Relaxed structures: amorphous Zn46Si30Ga24 oxide

A learned potential made each cell by melting and quenching, and DFT then relaxed it at 0 K.

A cell of the glass, with its volume free (Ga10O58Si12Zn19), relaxed in r2SCAN+rVV10:
99
Lattice="10.6669 0 0 0 10.6669 0 0 0 10.6669" pbc="T T T"
Zn 4.638 2.115 0.091
O 4.849 6.397 0.137
O 7.156 7.489 0.238
Zn 6.683 5.392 0.393
O 0.896 10.047 0.377
Zn 0.4 1.173 0.616
O 9.572 2.332 0.629
Zn 7.824 1.355 0.836
Zn 9.217 4.271 0.865
Ga 1.203 5.373 1.059
O 9.566 8.138 1.117
O 4.321 8.972 1.145
O 1.691 7.187 1.181
O 5.894 1.197 1.252
O 3.076 1.771 1.335
O 7.45 4.334 1.765
Ga 0.547 8.918 1.769
Zn 4.132 0.102 1.865
O 10.175 5.485 2.047
Ga 3.178 7.847 2.098
O 1.729 3.987 2.209
O 8.009 0.49 2.621
Si 2.76 2.807 2.581
Zn 9.318 7.287 2.876
O 2.018 9.063 2.942
O 4.182 3.366 3.134
Zn 6.293 1.29 3.174
O 10.084 9.566 3.212
Ga 7.557 4.96 3.444
O 4.041 6.974 3.425
Si 9.237 0.209 3.617
O 10.173 1.558 3.65
O 7.635 6.851 3.685
O 4.558 0.386 3.776
O 2.085 1.896 3.767
Zn 10.552 4.952 3.862
O 5.933 5.017 4.298
O 10.591 6.9 4.321
Si 5.092 3.651 4.443
Si 0.723 2.044 4.612
O 6.233 2.49 4.648
O 8.777 4.286 4.631
Zn 1.318 8.309 4.58
Si 3.845 7.361 4.971
O 0.661 3.612 5.095
O 8.627 0.046 5.151
O 3.677 8.987 5.181
O 6.199 9.638 5.155
Si 4.674 10.256 5.166
Ga 6.909 6.949 5.372
O 2.462 6.832 5.615
O 4.215 3.917 5.81
O 0.663 1.101 5.919
O 5.096 6.901 5.909
Zn 9.86 7.475 6.018
Si 7.575 9.798 5.97
Zn 7.826 3.424 6.069
O 8.075 8.265 6.126
O 0.326 9.083 6.077
O 4.506 0.357 6.612
Ga 0.02 4.293 6.705
O 7.129 5.755 6.785
Si 0.346 10.48 6.837
Ga 5.379 5.065 6.863
Zn 4.609 2.314 7.088
O 9.931 5.971 7.197
O 6.277 3.39 7.272
O 9.408 3.195 7.406
Zn 2.631 6.419 7.466
O 7.258 10.427 7.452
O 1.419 4.87 7.77
O 9.755 10.655 7.841
O 1.6 10.486 7.87
O 2.9 2.326 8.027
O 4.246 5.546 8.308
Zn 8.253 5.67 8.299
Ga 4.882 10.508 8.481
Si 8.36 0.005 8.643
Si 2.219 1.064 8.743
O 1.631 7.478 8.789
Ga 0.251 6.251 8.881
O 5.289 8.816 8.883
O 5.373 1.5 9.028
Zn 6.731 2.964 9.089
Zn 1.804 3.674 9.21
Zn 9.577 2.814 9.289
O 9.263 7.145 9.337
O 8.086 1.405 9.391
O 1.011 1.856 9.544
O 3.236 0.071 9.575
Zn 1.89 9.13 9.639
O 7.96 4.424 9.734
O 8.347 9.577 9.84
Si 4.215 5.183 9.923
O 5.228 3.945 10.23
O 0.16 4.853 10.168
O 2.743 4.827 10.449
Si 8.617 8.091 10.476
Ga 5.419 8.163 10.549

A cell of the glass, with its volume free (Ga10O60Si13Zn19), relaxed in r2SCAN+rVV10:
102
Lattice="10.8968 0 0 0 10.8968 0 0 0 10.8968" pbc="T T T"
Ga 10.059 4.173 0.046
O 7.682 6.628 0
O 5.455 1.175 0.123
O 5.25 4.576 0.168
O 1.727 0.893 0.328
O 10.337 2.323 0.319
Zn 1.418 9.739 0.261
Zn 3.625 5.606 0.359
O 7.953 0.406 0.528
Zn 4.496 2.888 0.514
O 5.956 9.507 0.512
Si 6.384 0.103 0.923
Ga 9.478 10.23 0.969
O 4.374 7.198 1.16
Zn 7.175 8.082 1.182
Si 0.476 1.551 1.279
O 0.141 5.014 1.348
Zn 10.64 7.232 1.365
O 1.324 8.355 1.519
O 9 8.618 1.74
O 10.677 0.309 2.022
O 2.71 4.851 1.984
O 1.226 2.66 2.193
Si 1.234 4.277 2.304
O 4.588 2.615 2.432
O 6.157 0.407 2.488
Si 4.824 7.087 2.718
O 6.016 8.185 2.874
O 5.488 5.618 3.104
Si 5.409 1.571 3.314
Zn 4.086 4.301 3.314
Zn 1.754 8.193 3.278
O 10.653 6.947 3.425
O 9.017 4.749 3.681
O 3.546 7.326 3.705
Zn 7.289 5.448 3.797
Zn 9.153 8.163 3.782
O 0.781 4.591 3.876
O 6.538 2.344 4.211
Si 10.312 5.52 4.211
O 4.37 0.773 4.314
O 8.108 9.734 4.386
Ga 6.679 8.575 4.63
O 7.673 7.052 4.704
O 1.002 1.544 4.814
O 1.913 9.242 4.873
Zn 2.279 0.243 4.967
O 3.413 3.82 5.009
O 5.14 9.346 5.317
Zn 1.405 3.409 5.497
Zn 3.556 8.055 5.473
O 8.596 1.095 5.556
Si 7.203 1.901 5.639
Si 4.854 0.003 5.707
Ga 10.397 1.375 5.833
O 10.421 5.773 5.815
O 9.83 8.281 5.882
Ga 8.736 9.859 6.132
O 6.14 0.811 6.269
Zn 0.786 9.022 6.387
O 10.598 3.059 6.507
O 7.296 3.233 6.55
Si 3.739 4.34 6.512
O 3.504 0.108 6.568
O 4.328 5.855 6.592
O 10.411 10.618 6.837
Si 10.078 6.963 6.876
O 7.265 9.078 6.961
O 2.279 4.168 7.204
O 4.797 3.366 7.289
O 3.219 8.224 7.305
O 0.556 7.522 7.618
Si 6.327 3.559 7.829
O 8.946 6.628 7.943
Ga 4.149 6.86 8.125
Zn 3.384 9.903 8.231
Ga 10.529 2.877 8.303
O 6.607 4.951 8.537
Si 6.656 8.958 8.471
O 9.182 1.676 8.634
O 5.573 10.202 8.62
O 1.024 1.599 8.745
Zn 10.291 0.118 8.829
O 6.487 2.332 8.915
O 5.6 7.73 8.914
Zn 1.965 4.526 9.05
O 3.468 0.809 9.189
Ga 5.296 1.004 9.159
O 0.039 4.346 9.312
Zn 1.337 7.492 9.42
O 2.962 6.167 9.468
O 7.95 8.966 9.454
Ga 8.903 7.359 9.628
Si 2.233 1.649 9.811
O 2.698 8.993 9.88
Zn 8.215 2.026 10.243
O 2.79 3.107 10.267
Ga 6.858 5.065 10.366
O 10.56 7.054 10.355
O 10.53 9.991 10.355
Zn 4.41 8.58 10.682
O 8.25 3.897 10.801

A cell of the glass, with its volume free (Ga10O58Si12Zn19), relaxed in r2SCAN+rVV10:
99
Lattice="10.6214 0 0 0 10.6214 0 0 0 10.6214" pbc="T T T"
O 2.3 6.339 0.003
O 0.82 1.157 0.124
Zn 2.433 0.048 0.412
O 2.457 3.583 0.62
O 10.082 3.664 0.575
O 2.404 8.795 0.682
Si 3.86 2.764 0.754
O 7.056 0.629 0.981
O 7.274 4.936 0.967
Ga 0.878 2.647 1.174
Si 5.689 7.719 1.198
O 3.69 1.273 1.347
Si 8.662 8.039 1.349
O 5.051 3.439 1.625
O 4.888 6.364 1.596
O 8.931 9.581 1.765
Zn 2.865 6.726 1.851
O 7.181 7.609 1.889
O 4.981 9.005 1.875
Zn 8.771 3.711 2.033
O 9.829 7.111 1.956
Si 8.153 0.362 2.138
O 9.193 1.575 2.412
Ga 5.965 4.882 2.397
Zn 5.237 1.068 2.612
O 1.409 5.832 2.927
O 1.098 2.743 3.032
Si 10.47 6.253 3.157
O 7.149 0.311 3.44
O 7.315 3.761 3.386
O 3.106 7.96 3.411
Si 4.341 9.002 3.416
O 9.738 4.855 3.451
O 4.058 10.537 3.748
Zn 10.53 1.378 3.849
O 5.208 5.362 4.066
Ga 1.548 4.105 4.23
O 5.391 2.173 4.359
O 10.354 7.218 4.517
O 5.49 8.459 4.454
O 0.533 10.357 4.46
Zn 7.318 2.009 4.596
Zn 8.173 4.866 4.702
Zn 2.009 7.279 4.775
Zn 6.897 9.649 4.887
Ga 4.899 3.82 5.033
Zn 3.727 1.305 5.147
O 3.118 3.314 5.229
O 7.855 6.718 5.18
Zn 5.869 6.765 5.262
O 8.68 9.209 5.447
O 9.085 1.825 5.497
O 1.917 5.523 5.47
Si 9.12 7.674 5.555
O 0.663 3.23 5.795
Si 1.129 10.171 5.913
O 2.499 0.352 6.211
O 1.679 8.587 6.228
O 6.935 0.371 6.394
Si 9.82 2.961 6.438
O 8.929 4.311 6.379
O 5.854 4.267 6.553
Zn 8.88 0.082 6.855
Ga 2.139 4.219 6.868
O 4.697 1.498 7.087
O 9.658 7.454 7.1
O 0.186 10.584 7.19
O 5.526 6.758 7.259
O 4.994 9.408 7.271
Si 5.713 0.273 7.45
Zn 1.164 7.207 7.481
Zn 9.72 5.57 7.605
Zn 3.021 9.676 7.621
Si 5.267 5.183 7.747
O 3.682 4.921 7.947
O 9.97 2.558 8.036
O 1.022 5.362 8.016
O 2.087 2.902 8.27
Ga 3.592 1.884 8.508
Ga 5.081 8.032 8.545
Zn 0.829 1.202 8.719
O 3.247 8.009 8.789
O 8.732 10.347 8.845
O 5.945 0.296 9.03
Zn 9.617 8.705 8.986
O 2.75 0.328 9.054
O 6.066 5.15 9.171
O 8.828 5.18 9.203
O 0.782 8.136 9.206
Zn 2.259 4.725 9.535
Ga 9.272 3.436 9.557
O 7.729 2.494 9.723
Ga 7.523 0.668 9.823
O 4.521 2.735 9.872
Si 2.142 7.85 10.044
Ga 7.506 6.073 10.093
O 5.928 7.756 10.182
Zn 6.275 3.542 10.338
O 8.58 7.679 10.374

A cell of the glass, with its volume free (Ga10O60Si13Zn19), relaxed in r2SCAN+rVV10:
102
Lattice="10.9795 0 0 0 10.9795 0 0 0 10.9795" pbc="T T T"
Zn 0.407 9.419 0.146
Zn 3.178 4.753 0.262
Zn 8.657 0.208 0.601
O 4.566 1.478 0.741
O 1.988 0.939 0.841
O 10.504 0.222 0.854
O 0.037 2.911 0.884
O 5.82 8.325 1.014
O 9.795 5.37 1.198
Si 0.509 1.381 1.311
Ga 8.196 6.308 1.334
O 6.882 0.087 1.395
O 0.267 8.521 1.744
Zn 6.614 3.731 1.83
Si 10.063 3.896 1.811
O 3.696 5.874 1.823
Ga 5.23 6.91 1.914
O 6.622 5.656 2.025
O 8.632 3.177 2.064
Zn 7.268 9.21 2.092
Ga 5.354 0.759 2.274
O 8.634 7.828 2.256
O 2.863 3.601 2.528
Si 10.102 8.39 2.829
O 4.431 10.286 2.912
O 0.634 1.456 2.958
O 6.15 2.286 3.097
O 10.949 4.154 3.125
Si 3.314 5.02 3.197
O 9.477 9.899 3.305
Ga 2.152 2.291 3.616
O 5.008 7.662 3.622
Zn 8.1 2.342 3.707
O 2.027 5.625 4.022
Si 5.009 9.265 4.022
O 6.622 9.669 4.012
O 4.65 4.835 4.119
O 10.563 7.549 4.092
Zn 10.771 0.178 4.189
O 3.568 1.483 4.366
Si 0.713 4.726 4.427
Zn 4.969 2.901 4.609
O 7.894 6.23 4.748
Ga 8.239 10.131 4.719
Zn 5.952 6.21 4.791
O 8.828 0.921 4.865
O 1.213 10.17 4.867
O 1.393 3.331 5.058
O 8.612 3.694 5.067
O 10.604 5.347 5.403
Zn 0.493 8.478 5.39
O 4.189 9.396 5.443
Si 8.947 5.234 5.47
Zn 2.831 10.974 5.492
O 6.328 2.416 6.106
O 8.511 9.094 6.126
Zn 8.25 2.196 6.289
O 5.764 7.157 6.5
O 3.982 3.249 6.567
Ga 2.168 2.855 6.739
Zn 7.648 7.369 6.831
O 1.887 1.078 6.918
Ga 4.319 8.152 6.929
O 8.748 5.659 7.044
Si 5.15 2.324 7.199
O 0.167 8.587 7.236
O 4.717 0.754 7.3
O 2.841 7.182 7.508
Ga 9.577 9.407 7.598
O 8.962 2.743 7.943
O 1.67 4.093 7.945
O 9.666 0.183 8.107
O 4.151 9.367 8.327
Zn 1.688 8.415 8.398
Ga 8.737 4.57 8.526
Zn 2.861 5.549 8.511
O 8.322 8.324 8.492
Zn 1.225 0.397 8.552
O 5.484 2.776 8.729
Si 4.504 10.883 8.667
O 6.983 4.902 8.801
Si 9.535 1.566 8.946
O 0.125 1.923 9.332
O 3.344 0.672 9.537
O 5.883 10.954 9.53
Ga 0.875 3.697 9.595
Si 5.779 4.215 9.563
O 10.182 4.613 9.59
O 1.335 9.817 9.572
O 4.444 5.12 9.701
Si 8.716 8.061 10.045
O 8.452 1.515 10.155
O 10.325 7.909 10.151
O 1.631 5.419 10.274
Zn 6.465 1.63 10.415
O 2.631 3.014 10.466
Zn 10.88 6.164 10.616
O 7.961 6.746 10.57
Zn 6.232 9.538 10.669
O 8.221 9.394 10.848
Si 3.174 1.56 10.906
O 6.23 3.512 10.968

A cell of the glass, with its volume free (Ga10O58Si12Zn19), relaxed in r2SCAN+rVV10:
99
Lattice="10.8881 0 0 0 10.8881 0 0 0 10.8881" pbc="T T T"
O 4.023 10.737 0.157
O 2.533 5.439 0.321
O 2.736 8.035 0.299
Zn 8.6 6.927 0.372
Ga 0.127 8.413 0.378
Ga 8.486 10.366 0.578
Si 0.617 0.759 0.749
O 1.075 10.033 0.72
O 9.862 0.822 0.811
O 10.592 6.5 0.809
O 9.245 8.746 0.818
O 9.839 3.716 0.877
Si 5.796 6 1.003
Ga 2.964 9.657 1.118
Si 2.955 6.714 1.205
O 6.894 7.197 1.321
Ga 8.542 2.083 1.492
O 7.563 0.505 1.803
O 6.366 4.692 1.799
O 4.459 6.519 1.768
Ga 10.275 5.159 2.035
O 1.254 1.262 2.141
O 1.888 6.923 2.415
O 8.654 5.592 2.834
O 3.364 9.319 2.826
O 8.068 3.008 2.962
Si 7.448 4.498 3.008
Zn 7.035 7.736 3.257
Zn 6.653 0.452 3.443
O 0.549 5.002 3.497
O 6.044 9.362 3.453
Si 0.794 0.806 3.658
O 10.822 10.331 3.665
O 4.65 0.526 3.818
Si 1.677 6.206 3.842
Si 4.505 9.722 3.877
O 10.796 2.054 4.22
O 3.462 2.892 4.15
O 6.65 4.663 4.43
O 3.128 5.72 4.368
O 2.178 0.628 4.494
Si 3.579 1.413 4.716
Zn 10.633 3.9 4.937
Zn 0.402 8.946 4.889
O 7.193 1.369 5.016
O 1.117 7.217 4.962
Zn 9.177 1.526 5.07
O 7.505 7.287 5.118
Ga 3.763 4.256 5.289
O 4.092 9.338 5.373
O 8.861 3.399 5.679
Ga 7.015 3.174 5.869
Ga 6.44 5.926 5.852
O 5.202 3.61 6.245
O 3.892 1.205 6.317
Zn 2.802 6.724 6.364
O 0.855 10.209 6.361
O 4.904 6.599 6.516
O 9.68 8.85 6.549
Zn 2.782 10.264 6.571
Zn 7.24 0.387 6.741
O 0.059 4.692 6.706
O 2.618 4.671 6.683
Ga 7.984 8.204 6.688
O 9.293 0.576 6.775
O 6.675 9.515 6.941
Zn 4.814 8.483 7.097
Si 10.32 10.248 7.146
O 7.344 4.999 7.211
Zn 9.163 4.331 7.393
O 2.751 8.296 7.397
Si 1.34 4.082 7.518
O 6.838 2.144 7.567
Ga 4.898 2.249 7.591
O 1.231 2.453 7.619
O 7.659 7.518 8.409
Zn 10.667 1.601 8.742
Zn 1.539 9.069 8.666
O 10.691 10.488 8.711
O 2.822 10.7 8.683
O 5.222 0.778 8.891
O 3.913 3.053 8.931
Zn 6.813 5.84 8.901
O 9.613 3.26 9.008
O 1.532 4.694 8.991
Zn 6.859 9.156 9.026
Zn 2.477 1.782 9.068
O 4.928 9.043 9.094
Zn 6.974 1.469 9.472
Si 4.271 10.477 9.462
O 0.432 7.84 9.579
Zn 3.59 4.651 9.829
O 7.734 10.616 9.849
Zn 0.917 6.052 10.062
O 8.384 5.326 10.152
O 5.465 5.661 10.323
O 1.072 1.604 10.37
Si 8.932 3.823 10.366
O 7.767 2.707 10.755

A cell of the glass, with its volume free (Ga10O58Si12Zn19), relaxed in r2SCAN+rVV10:
99
Lattice="10.7821 0 0 0 10.7821 0 0 0 10.7821" pbc="T T T"
Si 7.741 3.782 0.025
Ga 6.555 10.408 0.022
O 2.981 6.855 0.293
O 8.332 0.066 0.4
Zn 7.536 7.209 0.359
O 2.433 3.585 0.563
O 9.102 4.332 0.655
Zn 4.502 3.709 0.88
O 6.571 3.46 1.107
O 5.329 10.358 1.386
Ga 3.801 0.644 1.509
Ga 4.281 6.803 1.627
O 0.725 1.998 1.651
O 6.06 7.075 1.724
Zn 1.513 7.193 1.655
O 0.147 8.517 1.668
O 0.715 5.414 1.923
O 4.336 2.252 2.121
Ga 1.421 3.691 2.077
Ga 9.666 5.274 2.086
O 8.696 6.82 2.089
O 3.996 5.147 2.508
O 3.185 8.003 2.533
Zn 6.202 2.355 2.605
Zn 0.82 0.498 2.845
O 2.713 10.591 2.856
Ga 9.595 8.394 2.992
Zn 6.282 9.867 3.002
Ga 7.145 6.972 3.3
O 7.758 8.782 3.315
Si 3.266 9.233 3.58
O 2.209 3.612 3.748
O 9.634 4.335 3.69
O 10.351 9.974 3.722
O 6.268 0.827 3.788
O 7.087 5.187 3.786
Si 3.407 4.719 3.986
O 7.623 2.754 4.236
O 4.766 9.358 4.166
Si 8.204 4.256 4.431
O 9.65 7.271 4.541
O 0.255 1.349 4.617
O 2.571 6.034 4.552
O 2.349 8.749 4.833
Si 10.073 0.101 5.04
Si 7.215 1.355 4.971
O 4.534 4.231 5.045
O 8.48 0.399 5.181
Zn 0.952 3.011 5.161
O 6.574 7.231 5.246
Si 2.65 7.311 5.566
Ga 10.619 6.441 5.798
Zn 5.347 8.695 5.852
Zn 5.463 5.744 5.955
O 8.334 4.455 6.069
O 0.086 4.633 6.14
Zn 8.179 7.58 6.103
O 4.067 7.249 6.312
O 6.448 1.576 6.376
O 1.359 7.205 6.537
O 10.375 10.184 6.479
Zn 4.959 2.899 6.648
O 2.25 3.271 6.603
O 9.846 2.327 6.879
Si 9.575 3.897 6.995
O 9.61 7.202 7.233
O 5.634 4.524 7.509
Zn 0.214 8.659 7.514
O 6.253 9.159 7.491
O 1.491 0.754 7.601
Si 2.369 2.087 7.722
Zn 6.863 0.354 7.838
Ga 10.448 0.823 7.839
O 3.923 1.647 7.769
Zn 1.318 4.592 7.846
O 8.712 0.321 8.54
O 9.778 4.441 8.467
O 5.628 6.789 8.654
Si 5.573 8.404 8.809
O 1.773 2.912 9.015
Si 5.696 5.191 8.987
O 1.343 6.068 9.033
O 4.034 8.947 8.969
Zn 9.968 6.201 9.093
Zn 3.956 0.191 9.162
O 0.868 9.004 9.239
Zn 2.416 7.882 9.422
O 5.841 0.587 9.45
O 7.105 4.937 9.797
O 10.558 1.21 9.889
Si 8.924 1.044 10.02
O 8.113 2.44 9.972
O 4.502 4.714 9.967
O 9.086 7.452 10.116
O 6.486 8.668 10.14
Zn 2.527 5.11 10.205
Ga 1.437 1.961 10.637
Zn 10.402 8.693 10.627
O 2.823 0.674 10.713
